Relaxed surfaces of CsTh2LaO6 (C2/m)

Miller indices refer to the conventional cell with roughly a = 13.5 Å, b = 7.8 Å, c = 13.3 Å, beta = 90.1°. A slab's termination, or an adsorbate's site, needn't be the most stable one. Unless it was free, the lattice is the bulk crystal's, which may come from another functional.

A (001) slab (4 Cs, 4 La, 24 O and 8 Th atoms), relaxed in r2SCAN with the first 12 atoms held:
40
Lattice="7.7865 0 0 -3.8932 6.747 0 0 0 29.6572" pbc="T T F"
O 1.959 1.053 13.911
O 5.827 1.053 13.911
O 0 4.578 13.906
O 3.893 4.578 13.96
Th 0 0 14.829
Th 3.893 0 14.829
La -1.947 3.374 14.829
La 1.947 3.374 14.829
O 0 2.169 15.698
O -1.934 5.694 15.747
O 1.934 5.694 15.747
O 3.893 2.169 15.752
Cs 0.146 6.653 8.403
Cs 5.786 3.407 8.545
O 3.975 2.031 10.305
O -1.728 5.66 10.333
O -0.071 2.289 10.466
O 1.785 5.716 10.503
Th 1.954 1.122 11.531
Th 5.849 1.116 11.596
Th 0.016 4.495 11.617
La 3.867 4.521 11.597
O 1.939 3.306 12.231
O 5.845 3.358 12.245
O 3.86 0.039 12.332
O 0.039 0.054 12.258
O 3.853 0.008 17.361
O 2.043 3.393 17.415
O 5.733 3.442 17.434
O 3.923 6.655 17.365
La -0.024 2.26 18.016
Th 3.904 2.216 18.086
Th -1.93 5.627 18.126
Th 1.927 5.634 18.056
O 5.8 1.038 19.139
O 0.052 4.578 19.154
O 1.958 1.097 19.295
O 3.789 4.607 19.381
Cs 7.66 0.117 21.144
Cs 1.838 3.407 21.111

A (001) slab (8 Cs, 8 La, 48 O and 16 Th atoms), relaxed in r2SCAN with the first 52 atoms held:
80
Lattice="7.7865 0 0 -3.8932 6.747 0 0 0 42.9345" pbc="T T F"
O 1.959 1.053 13.911
O 5.827 1.053 13.911
O 0 4.578 13.906
O 3.893 4.578 13.96
Th 0 0 14.829
Th 3.893 0 14.829
La -1.947 3.374 14.829
La 1.947 3.374 14.829
O 0 2.169 15.698
O -1.934 5.694 15.747
O 1.934 5.694 15.747
O 3.893 2.169 15.752
O 0 6.73 17.323
O 2.004 3.415 17.405
O 5.782 3.415 17.405
O 3.893 6.669 17.365
La 0 2.244 18.024
Th 3.893 2.233 18.041
Th -1.937 5.626 18.065
Th 1.937 5.626 18.065
O 2.053 1.054 19.205
O 5.733 1.054 19.205
O 0 4.63 19.224
O 3.893 4.517 19.272
Cs 0 0.004 21.467
Cs 3.893 0.004 21.467
Cs -1.947 3.378 21.467
Cs 1.947 3.378 21.467
O 3.893 2.125 23.71
O 0 2.239 23.663
O -1.84 5.702 23.729
O 1.84 5.702 23.729
Th 1.956 1.129 24.869
Th 5.831 1.129 24.869
Th 0 4.523 24.894
La 3.893 4.512 24.91
O -1.889 3.341 25.529
O 1.889 3.341 25.529
O 3.893 0.026 25.611
O 0 0.086 25.57
O 1.959 1.062 27.188
O 5.827 1.062 27.188
O 0 4.587 27.183
O 3.893 4.586 27.237
Th 0 0.009 28.106
Th 3.893 0.009 28.106
La -1.947 3.382 28.106
La 1.947 3.382 28.106
O 0 2.178 28.975
O 3.893 2.178 29.029
O -1.934 5.703 29.024
O 1.934 5.703 29.024
Cs 0.144 6.654 8.403
Cs 5.787 3.407 8.545
O 3.974 2.032 10.304
O -1.729 5.66 10.332
O -0.07 2.288 10.467
O 1.785 5.717 10.502
Th 1.953 1.123 11.53
Th 5.848 1.116 11.595
Th 0.016 4.495 11.616
La 3.867 4.521 11.595
O 1.939 3.306 12.23
O 5.845 3.359 12.242
O 3.86 0.04 12.329
O 0.039 0.053 12.258
O 3.853 0.017 30.638
O 3.924 6.663 30.645
O 2.044 3.402 30.694
O 5.733 3.45 30.712
La -0.023 2.269 31.293
Th 1.927 5.643 31.333
Th 3.905 2.225 31.364
Th -1.93 5.635 31.404
O 5.8 1.046 32.416
O 0.052 4.587 32.431
O 1.959 1.105 32.573
O 3.79 4.615 32.658
Cs 7.66 0.125 34.421
Cs 1.839 3.415 34.388
